Relaxed structures from a DFT study of the aqueous equilibrium [Ti(OH)4(H2O)2] + C3H7NO3 ⇌ [Ti(C3H6NO3)(OH)3(H2O)] + 2 H2O; ligand, in any protonation state: L-serinate

They can include metastable forms and fragments. Learned potentials proposed many of the starting structures.

A dissolved species (3 C, 11 H, 1 N, 7 O and 1 Ti atoms, singlet), relaxed in B3LYP-D4 in a continuum of water:
23
pbc="F F F"
Ti 0.15 1.301 -1.235
N -1.154 0.097 0.159
C -0.538 -0.182 1.473
C -0.311 -1.669 1.713
O 0.631 -2.156 0.752
C 0.785 0.594 1.588
O 1.174 1.183 0.506
O 1.406 0.619 2.651
H -1.451 -0.767 -0.301
H -2 0.656 0.28
H -1.192 0.177 2.281
H 0.075 -1.814 2.734
H -1.27 -2.204 1.616
O -0.597 2.914 -0.746
O 1.076 -0.734 -1.492
O -1.072 0.85 -2.537
O 1.604 1.881 -2.227
H -0.203 3.424 -0.02
H 2.343 1.292 -2.441
H 0.746 -1.192 -2.281
H 0.943 -1.361 -0.736
H 0.657 -3.124 0.776
H -1.8 0.212 -2.512

A dissolved species (3 C, 9 H, 1 N, 6 O and 1 Ti atoms, singlet), relaxed in B3LYP-D4 in a continuum of water:
20
pbc="F F F"
Ti -1.299 -0.61 0.956
N 0.817 0.01 -1.731
C 1.404 0.709 -0.539
C 0.403 1.71 0.041
O -0.769 1.094 0.507
C 1.799 -0.342 0.516
O 0.824 -0.974 1.048
O 2.993 -0.503 0.802
H 0.448 0.691 -2.409
H 1.53 -0.548 -2.219
H 2.296 1.246 -0.883
H 0.909 2.252 0.859
H 0.142 2.444 -0.741
O -3.118 -0.321 0.947
O -1.163 -1.668 -0.596
O -1.266 -1.386 2.641
H 0.035 -0.642 -1.465
H -3.596 0.252 0.329
H -1.976 -1.802 -1.108
H -0.415 -1.614 3.044

A dissolved species (3 C, 9 H, 1 N, 6 O and 1 Ti atoms, singlet), relaxed in B3LYP-D4 in a continuum of water:
20
pbc="F F F"
Ti 0.96 -0.42 -0.414
N -0.972 0.817 -0.45
C -1.677 0.059 0.6
C -1.685 -1.395 0.094
O -0.372 -1.702 -0.342
C -0.779 0.125 1.838
O 0.48 0.031 1.548
O -1.229 0.217 2.982
H -1.471 0.757 -1.342
H -0.891 1.808 -0.212
H -2.692 0.419 0.824
H -2.007 -2.091 0.887
H -2.389 -1.48 -0.753
O 1.913 1.505 -0.128
O 2.446 -1.426 0
O 1.186 -0.101 -2.211
H 2.138 1.737 0.788
H 2.702 1.687 -0.665
H 3.335 -1.268 -0.353
H 1.005 0.72 -2.691

A dissolved species (3 C, 11 H, 1 N, 7 O and 1 Ti atoms, singlet), relaxed in B3LYP-D4 in a continuum of water:
23
pbc="F F F"
Ti 0.152 1.249 -1.211
N -1.187 0.071 0.169
C -0.611 -0.185 1.505
C -0.396 -1.669 1.776
O 0.569 -2.176 0.849
C 0.71 0.591 1.648
O 1.133 1.164 0.572
O 1.298 0.629 2.732
H -1.462 -0.797 -0.295
H -2.039 0.63 0.252
H -1.288 0.189 2.287
H -0.038 -1.798 2.809
H -1.354 -2.202 1.663
O -0.593 2.873 -0.771
O 1.102 -0.783 -1.393
O -1.102 0.717 -2.48
O 1.591 1.792 -2.222
H -0.215 3.401 -0.049
H 2.297 1.187 -2.497
H 0.939 -1.399 -0.634
H 0.803 -1.254 -2.187
H 0.581 -3.144 0.881
H -0.889 0.915 -3.406

A dissolved species with 12 outer waters (3 C, 35 H, 1 N, 19 O and 1 Ti atoms, singlet), relaxed in B3LYP-D4 in a continuum of water:
59
pbc="F F F"
Ti -0.471 0.929 -0.646
N -1.701 -0.274 0.766
C -1.032 -0.609 2.038
C -0.881 -2.12 2.231
O -0.185 -2.728 1.142
C 0.318 0.108 2.097
O 0.677 0.723 1.037
O 1.009 0.071 3.133
H -1.998 -1.119 0.273
H -2.566 0.258 0.95
H -1.626 -0.232 2.886
H -0.356 -2.319 3.176
H -1.887 -2.563 2.29
O -1.119 2.542 -0.08
O 0.453 -1.112 -0.972
O -1.704 0.535 -1.905
O 1.066 1.517 -1.618
H -0.573 3.11 0.532
H 1.905 1.063 -1.403
H 0.347 -1.491 -1.881
H 0.202 -1.799 -0.309
H 0.736 -2.99 1.429
H -2.043 -0.361 -2.174
O 0.232 -1.827 -3.578
H 0.497 -0.936 -3.93
H 0.842 -2.471 -3.968
O 0.53 4.104 1.38
H 1.116 4.178 0.59
H 1.051 3.595 2.043
O 2.011 2.703 3.321
H 1.768 1.751 3.272
H 2.952 2.73 3.092
O 0.813 0.736 -4.229
H 0.924 1.081 -3.306
H 1.657 0.914 -4.67
O 1.836 4.086 -1.059
H 2.805 4.076 -1.078
H 1.565 3.163 -1.3
O 3.078 -0.35 -0.677
H 2.203 -0.792 -0.783
H 3.675 -0.807 -1.289
O -2.123 -3.711 -0.564
H -1.946 -4.614 -0.866
H -1.362 -3.477 0.014
O -2.401 -1.957 -2.696
H -2.324 -2.571 -1.927
H -1.537 -2.041 -3.153
O -3.712 3.263 -0.281
H -2.743 3.049 -0.275
H -3.995 3.122 -1.196
O 3.479 -0.907 2.03
H 3.394 -0.653 1.082
H 2.747 -0.437 2.479
O 2.257 -3.349 1.976
H 2.767 -2.497 1.993
H 2.737 -3.924 1.36
O -4.235 1.132 1.388
H -4.968 0.6 1.044
H -4.159 1.895 0.764

A dissolved species with 12 outer waters (3 C, 35 H, 1 N, 19 O and 1 Ti atoms, singlet), relaxed in B3LYP-D4 in a continuum of water:
59
pbc="F F F"
Ti -0.581 1.047 -0.649
N -2.057 -0.064 0.602
C -1.501 -0.728 1.797
C -1.597 -2.258 1.713
O -0.829 -2.8 0.645
C -0.051 -0.282 1.993
O 0.472 0.378 1.024
O 0.555 -0.581 3.034
H -2.567 -0.725 0.012
H -2.736 0.653 0.878
H -2.059 -0.421 2.695
H -1.273 -2.688 2.671
H -2.653 -2.526 1.553
O -1.009 2.638 0.107
O -0.115 -1.091 -1.273
O -1.814 1.051 -2.027
O 1.039 1.46 -1.464
H -0.388 3.19 0.66
H 1.777 0.815 -1.441
H -0.544 -1.299 -2.14
H -0.404 -1.789 -0.623
H 0.049 -3.116 0.998
H -1.828 0.318 -2.685
O -4.405 1.825 -1.59
H -3.482 1.518 -1.78
H -4.946 1.022 -1.624
O -1.369 -1.13 -3.661
H -1.97 -1.78 -4.053
H -0.761 -0.818 -4.385
O -0.686 -1.605 5.296
H -0.256 -1.278 4.473
H -0.066 -2.26 5.651
O 0.724 4.038 1.605
H 1.012 4.857 1.174
H 1.503 3.432 1.564
O 0.333 -0.067 -5.453
H 0.592 0.765 -4.977
H 1.155 -0.573 -5.545
O 3.292 -0.173 3.077
H 3.336 0.677 2.595
H 2.319 -0.326 3.142
O 2.615 -0.867 -1.302
H 1.668 -1.137 -1.36
H 3.035 -1.207 -2.105
O 3.547 -2.045 1.041
H 3.523 -1.355 1.747
H 3.257 -1.589 0.218
O 0.863 2.213 -4.07
H 1.696 2.657 -4.288
H 0.942 1.97 -3.111
O 1.475 -3.66 1.664
H 2.255 -3.088 1.425
H 1.708 -4.551 1.362
O -3.673 2.621 1.005
H -2.733 2.784 0.777
H -4.064 2.37 0.138
O 2.629 2.047 1.433
H 1.91 1.403 1.226
H 3.137 2.129 0.612
